Relaxed structures: amorphous In0.8Ta0.2O1.7 on GaN

The learned potential PET-MAD made the insulator by melting and quenching. DFT then relaxed each cell, the stacks only partly.

A periodic stack with two interfaces, and hydrogen caps where the channel is cut (Ga120H18In35N120O84Ta9), relaxed in r2SCAN:
386
Lattice="9.5674 5.5237 0 -9.5674 5.5237 0 0 0 47.0004" pbc="T T T"
Ga 1.564 2.784 0.028
Ga -6.394 5.541 0.027
Ga 0.019 5.498 -0.004
Ga 6.396 5.537 0.017
Ga -1.598 8.263 0.016
Ga 1.581 8.281 0.01
Ga 4.778 2.768 0.076
Ga 3.208 5.517 0.052
N -0.041 1.848 0.589
N -4.809 4.585 0.621
N -1.603 4.629 0.617
N -3.198 7.338 0.643
N -0.002 7.34 0.637
N 3.183 7.373 0.638
N -1.582 10.119 0.619
N 1.574 10.133 0.632
N -3.194 1.859 0.653
N 3.16 1.859 0.66
N 1.611 4.612 0.667
N 4.811 4.613 0.676
Ga -3.188 1.847 2.587
Ga -0.012 1.84 2.561
Ga 3.183 1.844 2.602
Ga -7.98 4.606 2.582
Ga -4.786 4.599 2.578
Ga -1.597 4.606 2.572
Ga 1.597 4.606 2.605
Ga 4.791 4.607 2.607
Ga 7.977 4.605 2.577
Ga -3.188 7.357 2.59
Ga 0 7.36 2.586
Ga 3.191 7.371 2.588
N 0 0 3.237
N -4.784 2.762 3.237
N -1.595 2.762 3.237
N 1.595 2.762 3.237
N 4.784 2.762 3.237
N -6.378 5.524 3.237
N -3.189 5.524 3.237
N 0 5.524 3.237
N 3.189 5.524 3.237
N 6.378 5.524 3.237
N -1.595 8.286 3.237
N 1.595 8.286 3.237
Ga 0 0 5.194
Ga -4.784 2.762 5.194
Ga -1.595 2.762 5.194
Ga 1.595 2.762 5.194
Ga 4.784 2.762 5.194
Ga -6.378 5.524 5.194
Ga -3.189 5.524 5.194
Ga 0 5.524 5.194
Ga 3.189 5.524 5.194
Ga 6.378 5.524 5.194
Ga -1.595 8.286 5.194
Ga 1.595 8.286 5.194
N -3.189 1.841 5.835
N 0 1.841 5.835
N 3.189 1.841 5.835
N -7.973 4.603 5.835
N -4.784 4.603 5.835
N -1.595 4.603 5.835
N 1.595 4.603 5.835
N 4.784 4.603 5.835
N 7.973 4.603 5.835
N -3.189 7.365 5.835
N 0 7.365 5.835
N 3.189 7.365 5.835
Ga -3.189 1.841 7.792
Ga 0 1.841 7.792
Ga 3.189 1.841 7.792
Ga -7.973 4.603 7.792
Ga -4.784 4.603 7.792
Ga -1.595 4.603 7.792
Ga 1.595 4.603 7.792
Ga 4.784 4.603 7.792
Ga 7.973 4.603 7.792
Ga -3.189 7.365 7.792
Ga 0 7.365 7.792
Ga 3.189 7.365 7.792
N 0 0 8.432
N -4.784 2.762 8.432
N -1.595 2.762 8.432
N 1.595 2.762 8.432
N 4.784 2.762 8.432
N -6.378 5.524 8.432
N -3.189 5.524 8.432
N 0 5.524 8.432
N 3.189 5.524 8.432
N 6.378 5.524 8.432
N -1.595 8.286 8.432
N 1.595 8.286 8.432
Ga 0 0 10.389
Ga -4.784 2.762 10.389
Ga -1.595 2.762 10.389
Ga 1.595 2.762 10.389
Ga 4.784 2.762 10.389
Ga -6.378 5.524 10.389
Ga -3.189 5.524 10.389
Ga 0 5.524 10.389
Ga 3.189 5.524 10.389
Ga 6.378 5.524 10.389
Ga -1.595 8.286 10.389
Ga 1.595 8.286 10.389
N -3.189 1.841 11.029
N 0 1.841 11.029
N 3.189 1.841 11.029
N -7.973 4.603 11.029
N -4.784 4.603 11.029
N -1.595 4.603 11.029
N 1.595 4.603 11.029
N 4.784 4.603 11.029
N 7.973 4.603 11.029
N -3.189 7.365 11.029
N 0 7.365 11.029
N 3.189 7.365 11.029
H -3.189 1.841 12.049
H 0 1.841 12.049
H 3.189 1.841 12.049
H -7.973 4.603 12.049
H -1.595 4.603 12.049
H 4.784 4.603 12.049
H -3.189 7.365 12.049
H 0 7.365 12.049
H 3.189 7.365 12.049
H -3.189 1.841 16.009
H 0 1.841 16.009
H 3.189 1.841 16.009
H -7.973 4.603 16.009
H -1.595 4.603 16.009
H 4.784 4.603 16.009
H -3.189 7.365 16.009
H 0 7.365 16.009
H 3.189 7.365 16.009
N -3.189 1.841 17.029
N 0 1.841 17.029
N 3.189 1.841 17.029
N -7.973 4.603 17.029
N -4.784 4.603 17.029
N -1.595 4.603 17.029
N 1.595 4.603 17.029
N 4.784 4.603 17.029
N 7.973 4.603 17.029
N -3.189 7.365 17.029
N 0 7.365 17.029
N 3.189 7.365 17.029
Ga 0 0 17.669
Ga -4.784 2.762 17.669
Ga -1.595 2.762 17.669
Ga 1.595 2.762 17.669
Ga 4.784 2.762 17.669
Ga -6.378 5.524 17.669
Ga -3.189 5.524 17.669
Ga 0 5.524 17.669
Ga 3.189 5.524 17.669
Ga 6.378 5.524 17.669
Ga -1.595 8.286 17.669
Ga 1.595 8.286 17.669
N 0 0 19.626
N -4.784 2.762 19.626
N -1.595 2.762 19.626
N 1.595 2.762 19.626
N 4.784 2.762 19.626
N -6.378 5.524 19.626
N -3.189 5.524 19.626
N 0 5.524 19.626
N 3.189 5.524 19.626
N 6.378 5.524 19.626
N -1.595 8.286 19.626
N 1.595 8.286 19.626
Ga -3.189 1.841 20.266
Ga 0 1.841 20.266
Ga 3.189 1.841 20.266
Ga -7.973 4.603 20.266
Ga -4.784 4.603 20.266
Ga -1.595 4.603 20.266
Ga 1.595 4.603 20.266
Ga 4.784 4.603 20.266
Ga 7.973 4.603 20.266
Ga -3.189 7.365 20.266
Ga 0 7.365 20.266
Ga 3.189 7.365 20.266
N -3.189 1.841 22.223
N 0 1.841 22.223
N 3.189 1.841 22.223
N -7.973 4.603 22.223
N -4.784 4.603 22.223
N -1.595 4.603 22.223
N 1.595 4.603 22.223
N 4.784 4.603 22.223
N 7.973 4.603 22.223
N -3.189 7.365 22.223
N 0 7.365 22.223
N 3.189 7.365 22.223
Ga 0 0 22.863
Ga -4.784 2.762 22.863
Ga -1.595 2.762 22.863
Ga 1.595 2.762 22.863
Ga 4.784 2.762 22.863
Ga -6.378 5.524 22.863
Ga -3.189 5.524 22.863
Ga 0 5.524 22.863
Ga 3.189 5.524 22.863
Ga 6.378 5.524 22.863
Ga -1.595 8.286 22.863
Ga 1.595 8.286 22.863
N 0 0 24.82
N -4.784 2.762 24.82
N -1.595 2.762 24.82
N 1.595 2.762 24.82
N 4.784 2.762 24.82
N -6.378 5.524 24.82
N -3.189 5.524 24.82
N 0 5.524 24.82
N 3.189 5.524 24.82
N 6.378 5.524 24.82
N -1.595 8.286 24.82
N 1.595 8.286 24.82
Ga 0.008 1.836 25.428
Ga -1.587 4.613 25.441
Ga -7.971 4.601 25.485
Ga -4.785 4.602 25.456
Ga 1.596 4.608 25.459
Ga 4.78 4.6 25.467
Ga -6.373 7.365 25.468
Ga -3.194 7.365 25.482
Ga 0.001 7.371 25.475
Ga 3.187 7.362 25.475
Ga 6.377 7.358 25.46
Ga -1.595 10.123 25.496
N 0.025 1.831 27.357
N -4.765 4.572 27.396
N -1.558 4.621 27.388
N 1.606 4.613 27.401
N 4.777 4.593 27.41
N 6.401 7.348 27.428
N -6.367 7.37 27.416
N 0.012 7.377 27.424
N 1.603 10.114 27.435
N -3.213 7.335 27.454
N 3.205 7.347 27.457
N -1.597 10.106 27.473
Ga -1.536 2.764 27.919
Ga 1.603 2.752 27.99
Ga -3.174 5.475 28.013
Ga 4.796 8.272 28.022
Ga 0.008 0.011 28.066
Ga 4.768 2.766 28.085
Ga -6.351 5.524 28.091
Ga 0.021 5.547 28.056
Ga 3.198 5.501 28.072
Ga 6.37 5.497 28.09
Ga -1.599 8.249 28.119
Ga 1.603 8.276 28.087
O -1.454 2.892 29.78
O 1.458 2.97 29.824
O 0.133 0.208 29.874
O -4.607 2.675 29.948
O -3.115 5.147 29.902
O 6.06 5.38 29.897
O -6.193 5.533 29.867
O 0.253 5.611 29.903
O -1.701 7.885 29.904
O 4.834 2.901 29.962
O 3.169 5.41 29.98
O 1.657 8.253 29.96
Ta -3.044 3.364 30.748
Ta 1.446 4.5 30.935
In -7.786 4.782 30.869
In -3.398 7.038 30.945
Ta 4.901 4.583 31.123
In -0.203 1.744 31.255
In 3.118 7.482 31.312
In -0.23 7.533 31.396
O -2.217 1.805 31.884
O 3.057 3.915 32.133
O 0.323 3.71 32.181
O 1.496 6.247 32.177
O 4.587 6.277 32.165
O 0.31 9.37 32.159
O 1.394 0.889 32.353
O -6.427 3.77 32.363
O 5.967 3.826 32.393
O -3.321 3.968 32.455
O -1.937 6.913 32.467
O -4.733 6.775 32.611
In 2.952 2.052 33.18
In 6.037 7.018 33.443
In -4.895 4.747 33.478
In 1.234 10.164 33.818
In -3.145 7.817 33.933
In 1.55 5.058 34.016
O -6.525 5.735 34.43
O 1.523 2.958 34.67
O -4.51 2.848 34.824
O -0.123 5.808 34.911
O 1.618 8.476 34.928
O -0.12 0.339 35.03
O 4.692 3.111 35.031
O -1.569 8.841 35.021
O 3.315 5.652 35.071
O -3.682 5.823 35.073
O 6.34 5.782 35.109
O -1.305 3.044 35.39
In -1.855 5.047 35.813
Ta 0.382 2.053 35.922
In -0.001 7.623 35.99
Ta 4.674 4.649 36.093
In 3.202 7.768 36.053
Ta 8.046 4.839 36.292
In -5.586 5.955 36.261
In -3.094 2.15 36.403
O -7.624 6.639 36.805
O -1.35 1.105 37.114
O 6.402 4.272 37.12
O 4.735 6.669 37.119
O -1.545 6.625 37.187
O 1.568 7.138 37.322
O -0.132 9.611 37.277
O -6.022 4.121 37.356
O 0.583 3.182 37.505
O 3.619 4.24 37.613
O -2.798 3.844 37.659
O -4.952 7.019 37.864
In 2.622 2.398 38.461
In -7.888 4.626 38.526
In -3.029 7.184 38.582
In -1.02 3.347 38.817
In -4.499 4.057 39.044
In 4.122 6.002 39.029
In 0.554 6.77 39.089
O 1.278 0.936 39.423
O -0.499 5.096 39.747
O -1.512 7.663 39.894
O 5.15 7.704 39.899
O 0.92 8.748 39.881
O -3.63 5.708 40.099
O 2.415 6.41 40.072
O -6.26 4.414 40.169
O -1.317 2.019 40.279
O 5.403 4.969 40.3
O 3.413 2.426 40.35
In 6.569 6.59 41.087
In 0.455 1.281 41.301
In -1.682 5.899 41.334
In 2.765 8.147 41.296
In -0.659 9.062 41.294
In -5.546 6.001 41.414
In 4.15 3.869 41.622
O 8.418 5.459 41.967
O -2.367 4.481 42.601
O 0.211 5.606 42.612
O -7.46 6.176 42.563
O -1.673 7.702 42.588
O 1.074 8.704 42.571
O 3.701 6.874 42.656
O -4.795 7.528 42.663
O -5.114 4.33 42.844
O -0.116 2.565 42.9
O 2.415 3.839 42.894
O -3.215 1.861 43.032
O 5.427 4.683 43.079
Ta 0.722 4.08 43.669
Ta -3.57 3.885 43.855
In -3.237 8.412 43.924
In 0.022 7.278 44.036
In -1.444 1.137 44.085
In 3.136 1.976 44.135
In -7.87 4.593 44.058
Ta 4.755 6.286 44.071
O 0.016 0.011 45.045
O -1.781 2.959 45.093
O -3.433 5.247 45.131
O 0.23 5.408 45.145
O 4.902 8.067 45.093
O 1.523 2.963 45.179
O 3.495 5.61 45.237
O -6.539 5.685 45.199
O 6.462 5.689 45.171
O -1.603 8.104 45.184
O 1.466 8.333 45.179
O -4.825 8.256 45.257
Ga -1.64 2.808 46.935
Ga -0.001 11.043 46.93
Ga -3.219 5.511 46.955
Ga 4.776 8.264 46.98

A periodic stack with two interfaces, and hydrogen caps where the channel is cut (Ga120H18In35N120O84Ta9), relaxed in r2SCAN:
386
Lattice="9.5674 5.5237 0 -9.5674 5.5237 0 0 0 47.0268" pbc="T T T"
Ga -3.167 5.468 0.034
Ga -4.724 8.249 0.013
Ga -4.769 2.778 0.11
Ga -6.356 5.528 0.075
Ga 6.403 5.506 0.3
N -3.13 1.842 0.648
N 0.047 1.81 0.555
N -7.976 4.609 0.64
N -1.525 4.574 0.642
N 1.669 4.594 0.626
N 0.073 7.362 0.614
N -1.548 10.102 0.566
N -4.766 4.601 0.701
N 4.808 4.604 0.664
N -3.136 7.305 0.679
N -6.349 7.371 0.677
N 3.218 7.367 0.653
Ga 0.013 1.834 2.543
Ga 3.188 1.845 2.595
Ga -3.178 1.858 2.629
Ga -4.783 4.613 2.624
Ga -1.581 4.603 2.583
Ga 1.602 4.6 2.568
Ga 4.766 4.596 2.619
Ga -3.183 7.355 2.598
Ga 0.017 7.361 2.562
Ga 3.181 7.364 2.589
Ga -1.565 10.114 2.589
Ga 1.59 10.125 2.574
N 0 0 3.237
N -4.784 2.762 3.237
N -1.595 2.762 3.237
N 1.595 2.762 3.237
N 4.784 2.762 3.237
N -6.378 5.524 3.237
N -3.189 5.524 3.237
N 0 5.524 3.237
N 3.189 5.524 3.237
N 6.378 5.524 3.237
N -1.595 8.286 3.237
N 1.595 8.286 3.237
Ga 0 0 5.194
Ga -4.784 2.762 5.194
Ga -1.595 2.762 5.194
Ga 1.595 2.762 5.194
Ga 4.784 2.762 5.194
Ga -6.378 5.524 5.194
Ga -3.189 5.524 5.194
Ga 0 5.524 5.194
Ga 3.189 5.524 5.194
Ga 6.378 5.524 5.194
Ga -1.595 8.286 5.194
Ga 1.595 8.286 5.194
N -3.189 1.841 5.835
N 0 1.841 5.835
N 3.189 1.841 5.835
N -7.973 4.603 5.835
N -4.784 4.603 5.835
N -1.595 4.603 5.835
N 1.595 4.603 5.835
N 4.784 4.603 5.835
N 7.973 4.603 5.835
N -3.189 7.365 5.835
N 0 7.365 5.835
N 3.189 7.365 5.835
Ga -3.189 1.841 7.791
Ga 0 1.841 7.791
Ga 3.189 1.841 7.791
Ga -7.973 4.603 7.791
Ga -4.784 4.603 7.791
Ga -1.595 4.603 7.791
Ga 1.595 4.603 7.791
Ga 4.784 4.603 7.791
Ga 7.973 4.603 7.791
Ga -3.189 7.365 7.791
Ga 0 7.365 7.791
Ga 3.189 7.365 7.791
N 0 0 8.432
N -4.784 2.762 8.432
N -1.595 2.762 8.432
N 1.595 2.762 8.432
N 4.784 2.762 8.432
N -6.378 5.524 8.432
N -3.189 5.524 8.432
N 0 5.524 8.432
N 3.189 5.524 8.432
N 6.378 5.524 8.432
N -1.595 8.286 8.432
N 1.595 8.286 8.432
Ga 0 0 10.389
Ga -4.784 2.762 10.389
Ga -1.595 2.762 10.389
Ga 1.595 2.762 10.389
Ga 4.784 2.762 10.389
Ga -6.378 5.524 10.389
Ga -3.189 5.524 10.389
Ga 0 5.524 10.389
Ga 3.189 5.524 10.389
Ga 6.378 5.524 10.389
Ga -1.595 8.286 10.389
Ga 1.595 8.286 10.389
N -3.189 1.841 11.029
N 0 1.841 11.029
N 3.189 1.841 11.029
N -7.973 4.603 11.029
N -4.784 4.603 11.029
N -1.595 4.603 11.029
N 1.595 4.603 11.029
N 4.784 4.603 11.029
N 7.973 4.603 11.029
N -3.189 7.365 11.029
N 0 7.365 11.029
N 3.189 7.365 11.029
H -3.189 1.841 12.049
H 0 1.841 12.049
H 3.189 1.841 12.049
H -7.973 4.603 12.049
H -1.595 4.603 12.049
H 4.784 4.603 12.049
H -3.189 7.365 12.049
H 0 7.365 12.049
H 3.189 7.365 12.049
H -3.189 1.841 16.009
H 0 1.841 16.009
H 3.189 1.841 16.009
H -7.973 4.603 16.009
H -1.595 4.603 16.009
H 4.784 4.603 16.009
H -3.189 7.365 16.009
H 0 7.365 16.009
H 3.189 7.365 16.009
N -3.189 1.841 17.029
N 0 1.841 17.029
N 3.189 1.841 17.029
N -7.973 4.603 17.029
N -4.784 4.603 17.029
N -1.595 4.603 17.029
N 1.595 4.603 17.029
N 4.784 4.603 17.029
N 7.973 4.603 17.029
N -3.189 7.365 17.029
N 0 7.365 17.029
N 3.189 7.365 17.029
Ga 0 0 17.669
Ga -4.784 2.762 17.669
Ga -1.595 2.762 17.669
Ga 1.595 2.762 17.669
Ga 4.784 2.762 17.669
Ga -6.378 5.524 17.669
Ga -3.189 5.524 17.669
Ga 0 5.524 17.669
Ga 3.189 5.524 17.669
Ga 6.378 5.524 17.669
Ga -1.595 8.286 17.669
Ga 1.595 8.286 17.669
N 0 0 19.626
N -4.784 2.762 19.626
N -1.595 2.762 19.626
N 1.595 2.762 19.626
N 4.784 2.762 19.626
N -6.378 5.524 19.626
N -3.189 5.524 19.626
N 0 5.524 19.626
N 3.189 5.524 19.626
N 6.378 5.524 19.626
N -1.595 8.286 19.626
N 1.595 8.286 19.626
Ga -3.189 1.841 20.266
Ga 0 1.841 20.266
Ga 3.189 1.841 20.266
Ga -7.973 4.603 20.266
Ga -4.784 4.603 20.266
Ga -1.595 4.603 20.266
Ga 1.595 4.603 20.266
Ga 4.784 4.603 20.266
Ga 7.973 4.603 20.266
Ga -3.189 7.365 20.266
Ga 0 7.365 20.266
Ga 3.189 7.365 20.266
N -3.189 1.841 22.223
N 0 1.841 22.223
N 3.189 1.841 22.223
N -7.973 4.603 22.223
N -4.784 4.603 22.223
N -1.595 4.603 22.223
N 1.595 4.603 22.223
N 4.784 4.603 22.223
N 7.973 4.603 22.223
N -3.189 7.365 22.223
N 0 7.365 22.223
N 3.189 7.365 22.223
Ga 0 0 22.863
Ga -4.784 2.762 22.863
Ga -1.595 2.762 22.863
Ga 1.595 2.762 22.863
Ga 4.784 2.762 22.863
Ga -6.378 5.524 22.863
Ga -3.189 5.524 22.863
Ga 0 5.524 22.863
Ga 3.189 5.524 22.863
Ga 6.378 5.524 22.863
Ga -1.595 8.286 22.863
Ga 1.595 8.286 22.863
N 0 0 24.82
N -4.784 2.762 24.82
N -1.595 2.762 24.82
N 1.595 2.762 24.82
N 4.784 2.762 24.82
N -6.378 5.524 24.82
N -3.189 5.524 24.82
N 0 5.524 24.82
N 3.189 5.524 24.82
N 6.378 5.524 24.82
N -1.595 8.286 24.82
N 1.595 8.286 24.82
Ga -4.791 4.597 25.433
Ga -1.606 4.596 25.434
Ga -0.004 1.843 25.495
Ga 3.185 1.853 25.476
Ga 1.593 4.6 25.467
Ga 4.779 4.608 25.489
Ga 7.972 4.613 25.482
Ga -3.195 7.373 25.465
Ga -0.003 7.373 25.451
Ga 3.189 7.366 25.462
Ga 6.371 7.362 25.484
Ga 1.581 10.133 25.458
N 3.146 1.876 27.439
N -4.838 4.601 27.361
N -1.675 4.603 27.361
N 1.536 4.61 27.418
N 4.732 4.625 27.442
N 7.949 4.632 27.425
N -3.23 7.385 27.42
N -0.027 7.386 27.398
N 3.165 7.379 27.405
N 6.325 7.367 27.448
N 1.538 10.155 27.396
N -0.043 1.869 27.467
Ga -0.085 5.538 27.942
Ga -6.431 5.535 27.965
Ga -3.265 5.536 27.958
Ga -1.625 8.304 28.039
Ga 1.578 8.308 28.008
Ga -0.033 0.025 28.138
Ga -1.662 2.786 28.069
Ga 1.552 2.786 28.102
Ga 4.747 2.786 28.104
Ga 3.125 5.546 28.079
Ga 6.343 5.517 28.099
Ga 4.734 8.308 28.053
O -3.423 5.334 29.822
O -0.455 5.439 29.756
O -6.226 5.498 29.789
O 1.675 8.436 29.835
O -1.787 2.844 29.93
O 4.821 2.848 29.935
O 6.36 5.496 29.945
O 2.802 5.677 29.878
O -1.575 8.357 29.867
O 0.068 0.062 29.986
O -4.909 2.88 29.955
O 1.516 2.875 30.006
In 0.106 9.077 30.929
Ta -5.077 4.748 31.032
In 1.221 4.937 31.032
Ta -1.878 4.984 31.04
In -0.187 1.88 31.085
In 6.153 7.22 31.106
In -3.019 9.227 31.094
In 2.931 7.37 31.179
In 3.284 2.504 31.281
O -3.37 3.98 31.974
O -0.523 4.017 32.033
O -5.228 6.318 32.114
O -1.936 6.458 32.108
O 1 6.854 32.066
O -6.258 3.749 32.155
O 4.503 6.51 32.237
O -1.158 9.683 32.376
O -1.843 1.498 32.454
O 2.459 4.051 32.463
O 5.255 3.388 32.648
O 1.188 1.69 32.727
In 4.122 4.959 33.591
In -0.398 6.336 33.649
In 9.126 5.643 33.733
In -2.384 3.187 33.925
In -4.638 7.195 33.922
Ta 1.324 3.036 34.254
In -6.2 3.789 34.277
O 3.35 3.002 34.545
O 0.821 4.789 34.537
O -8.198 4.829 34.586
O -0.617 2.245 34.656
O -4.255 2.841 34.695
O -1.92 5.109 34.681
O -5.484 5.595 35.088
O -0.562 7.716 35.138
O 2.709 7.624 35.239
O 7.953 5.321 35.416
O 4.593 5.254 35.548
O -3.737 7.74 35.656
O 1.47 2.404 35.996
In -2.048 8.951 36.082
In -7.548 5.895 36.271
In 4.507 7.25 36.373
In 1.074 7.943 36.493
In 4.229 3.419 36.636
In -0.979 5.138 36.576
In -1.253 1.46 36.675
In -4.299 5.791 36.868
O 0.685 6.046 37.319
O -1.603 3.358 37.358
O 2.124 9.587 37.406
O 6.277 6.811 37.526
O -6.01 6.965 37.475
O -4.759 3.829 37.566
O -0.602 8.779 37.639
O -2.454 6.19 37.685
O 0.396 0.75 37.779
O 6.248 3.661 37.857
O 3.682 4.579 38.267
O 3.245 7.323 38.27
In -3.14 3.16 38.84
In 1.91 5.396 38.836
In 5.548 5.38 38.91
In 2.052 1.733 39.033
In -2.043 7.801 38.996
Ta 3.193 9.173 39.074
In 0.094 10.157 39.118
O 0.971 3.446 39.334
O -7.515 5.219 39.689
O -4.888 4.308 40.046
O 7.992 5.484 40.042
O -2.113 4.414 40.17
O 5.903 7.132 40.231
O 3.501 2.457 40.29
O -0.403 8.407 40.253
O 0.702 5.844 40.531
O -3.332 7.407 40.526
O 2.275 8.225 40.468
In -0.297 3.876 40.936
O 5.501 4.627 40.904
In -3.636 5.454 41.263
Ta 4.729 2.96 41.475
Ta 7.041 6.163 41.511
Ta 0.806 7.489 41.493
O -1.149 1.825 42.068
O -4.567 6.853 42.61
O -0.782 7.24 42.662
O 0.878 9.272 42.695
O 0.45 3.748 42.827
O 2.093 6.594 42.775
O 3.559 3.633 42.858
O -2.528 4.558 42.871
O 7.219 4.887 42.898
O 5.8 7.365 43.044
O -5.824 3.846 43.105
O -7.611 6.321 43.103
In -0.951 9.257 43.733
In 0.222 1.847 43.755
In 3.702 7.327 43.848
Ta -7.339 4.555 43.853
In 1.898 4.729 43.897
Ta -3.092 3.25 44.13
In -1.519 6.075 44.176
In -5.963 7.404 44.154
O 0.064 10.931 44.966
O -1.593 2.555 45.07
O 1.727 2.791 45.117
O 0.175 5.397 45.172
O 3.308 5.708 45.154
O -1.529 7.969 45.212
O 1.98 8.612 45.17
O -4.553 2.773 45.316
O -3.03 5.021 45.275
O -6.405 5.601 45.289
O -4.557 8.273 45.292
Ga -9.511 5.5 46.851
Ga -1.523 2.757 47.004
Ga 1.668 2.764 46.97
Ga 0.085 5.507 46.99
Ga 3.239 5.543 46.977
Ga -1.572 8.21 47.015
Ga 1.654 8.31 46.961
